CoZrN2Cl (F222)

CoZrN2Cl was derived from VZrN2Cl (I-4m2; itself a randomly generated crystal) by replacing V by Co.

The DFT code relaxed the cell in PBEsol, with the DFT code's soft PAW datasets, plane waves to 420 eV, Gaussian smearing of 0.1 eV.

Computing times, on virtual CPUs of a shared Intel Xeon (Granite Rapids) server
Method | k-points | One run
PBEsol | 6×6×6 | 2.9 min on 2 CPUs
One run is the wall time to compute the 10-atom cell from scratch, at fixed geometry with those k-points, plus any analysis of its bands, orbitals and charges, which differs between methods.

The density of states is a broadened average over interpolated bands, and can be 20% or more from the value at the Fermi level itself. Bulk CoZrN2Cl was computed with one antiparallel order, which can lower its symmetry. At its relaxed geometry under PBEsol, the parallel order ends about 65 meV per magnetic atom higher, and no other order was tried.

The crystal is orthorhombic, F222 (No. 22), with a = 5.040 Å, b = 5.246 Å, c = 11.068 Å. Its sites are N 8g (0, 0, 0.3392); Cl 4a (0, 0, 0); Co 4b (0, 0, 1/2); Zr 4d (1/4, 1/4, 3/4).

Property | PBEsol
Formation energy (eV/atom) | −0.526
Volume per atom (Å³) | 14.63
Density of states within 0.4 eV of E_F (states/eV per atom) | 0.58

It has no band gap in PBEsol, and the states at the Fermi level are mainly Co d.

The machine-learned potential SevenNet-l3i5 relaxes the crystal into a higher symmetry, or very nearly so.